Relaxed crystal structures

LaPd2Ga2 (I4/mmm), relaxed in r2SCAN:
{"group": "I4/mmm", "cell": {"a": 4.434, "c": 10.028}, "sites": [["La", "2a", 0, 0, 0], ["Pd", "4d", 0, 0.5, 0.25], ["Ga", "4e", 0, 0, 0.3704]]}

LaRu2P2 (I4/mmm), relaxed in r2SCAN:
{"group": "I4/mmm", "cell": {"a": 4.027, "c": 10.959}, "sites": [["La", "2a", 0, 0, 0], ["Ru", "4d", 0, 0.5, 0.25], ["P", "4e", 0, 0, 0.3547]]}

LaMg2Ag2 (I4/mmm), relaxed in r2SCAN:
{"group": "I4/mmm", "cell": {"a": 4.317, "c": 12.82}, "sites": [["La", "2a", 0, 0, 0], ["Mg", "4d", 0, 0.5, 0.25], ["Ag", "4e", 0, 0, 0.3916]]}

Cs2AgLaF6 (Fm-3m), relaxed in r2SCAN:
{"group": "Fm-3m", "cell": {"a": 9.478}, "sites": [["Cs", "8c", 0.25, 0.25, 0.25], ["Ag", "4b", 0.5, 0.5, 0.5], ["La", "4a", 0, 0, 0], ["F", "24e", 0.2437, 0, 0]]}

TlLa2F7 (Immm), relaxed in r2SCAN:
{"group": "Immm", "cell": {"a": 4.15, "b": 6.244, "c": 12.102}, "sites": [["Tl", "2a", 0, 0, 0], ["La", "4i", 0, 0, 0.3466], ["F", "2d", 0.5, 0, 0.5], ["F", "4h", 0, 0.241, 0.5], ["F", "8l", 0, 0.2776, 0.1925]]}

SrPbLaF7 (Imm2), relaxed in r2SCAN:
{"group": "Imm2", "cell": {"a": 4.087, "b": 5.992, "c": 12.237}, "sites": [["Pb", "2a", 0, 0, 0], ["La", "2a", 0, 0, 0.3423], ["Sr", "2a", 0, 0, 0.648], ["F", "2b", 0, 0.5, 0.9866], ["F", "4d", 0, 0.272, 0.4897], ["F", "4d", 0, 0.234, 0.1746], ["F", "4d", 0, 0.2534, 0.8127]]}

BaPbLaF7 (Imm2), relaxed in r2SCAN:
{"group": "Imm2", "cell": {"a": 4.112, "b": 6.202, "c": 12.473}, "sites": [["Pb", "2a", 0, 0, 0], ["La", "2a", 0, 0, 0.3435], ["Ba", "2a", 0, 0, 0.6488], ["F", "2b", 0, 0.5, 0.997], ["F", "4d", 0, 0.2803, 0.4797], ["F", "4d", 0, 0.2157, 0.1768], ["F", "4d", 0, 0.2659, 0.8196]]}

BaPbLaF7 (Imm2), relaxed in r2SCAN:
{"group": "Imm2", "cell": {"a": 4.239, "b": 6.053, "c": 12.449}, "sites": [["Ba", "2a", 0, 0, 0], ["La", "2a", 0, 0, 0.3449], ["Pb", "2a", 0, 0, 0.6562], ["F", "2b", 0, 0.5, 0.9826], ["F", "4d", 0, 0.2675, 0.4844], ["F", "4d", 0, 0.2389, 0.183], ["F", "4d", 0, 0.2552, 0.8126]]}

BaPbLaF7 (Imm2), relaxed in r2SCAN:
{"group": "Imm2", "cell": {"a": 4.106, "b": 6.311, "c": 12.346}, "sites": [["La", "2a", 0, 0, 0], ["Pb", "2a", 0, 0, 0.3473], ["Ba", "2a", 0, 0, 0.6533], ["F", "2b", 0, 0.5, 0.0033], ["F", "4d", 0, 0.298, 0.4973], ["F", "4d", 0, 0.2092, 0.1699], ["F", "4d", 0, 0.2223, 0.8365]]}

BaPbLaF7 (Cm), relaxed in r2SCAN:
{"group": "Cm", "cell": {"a": 12.977, "b": 6.326, "c": 4.148, "beta": 106.57}, "sites": [["Ba", "2a", 0, 0, 0], ["Pb", "2a", 0.3033, 0, 0.3908], ["La", "2a", 0.6512, 0, 0.6458], ["F", "2a", 0.1528, 0, 0.6209], ["F", "4b", 0.1554, 0.2979, 0.1473], ["F", "4b", 0.3164, 0.2824, 0.7942], ["F", "4b", 0.4874, 0.213, 0.4962]]}

LaAg(CO3)2 (R3), relaxed in r2SCAN:
{"group": "R3", "cell": {"a": 5.068, "c": 16.61}, "sites": [["La", "3a", 0, 0, 0], ["Ag", "3a", 0, 0, 0.4952], ["C", "3a", 0, 0, 0.2816], ["C", "3a", 0, 0, 0.7724], ["O", "9b", 0.1561, 0.2924, 0.2836], ["O", "9b", 0.0832, 0.2846, 0.7739]]}

CaPbLaF7 (Imm2), relaxed in r2SCAN:
{"group": "Imm2", "cell": {"a": 3.917, "b": 6.015, "c": 12.032}, "sites": [["Ca", "2a", 0, 0, 0], ["La", "2a", 0, 0, 0.3471], ["Pb", "2a", 0, 0, 0.6486], ["F", "2b", 0, 0.5, 0.9891], ["F", "4d", 0, 0.292, 0.4882], ["F", "4d", 0, 0.2158, 0.1698], ["F", "4d", 0, 0.2383, 0.8239]]}

SrPbLaF7 (Cm), relaxed in PBEsol:
{"group": "Cm", "cell": {"a": 12.8, "b": 5.998, "c": 4.059, "beta": 108.25}, "sites": [["La", "2a", 0, 0, 0], ["Pb", "2a", 0.303, 0, 0.35], ["Sr", "2a", 0.6531, 0, 0.6397], ["F", "2a", 0.1497, 0, 0.6127], ["F", "4b", 0.1409, 0.2808, 0.124], ["F", "4b", 0.3312, 0.2777, 0.8226], ["F", "4b", 0.4766, 0.2536, 0.4737]]}
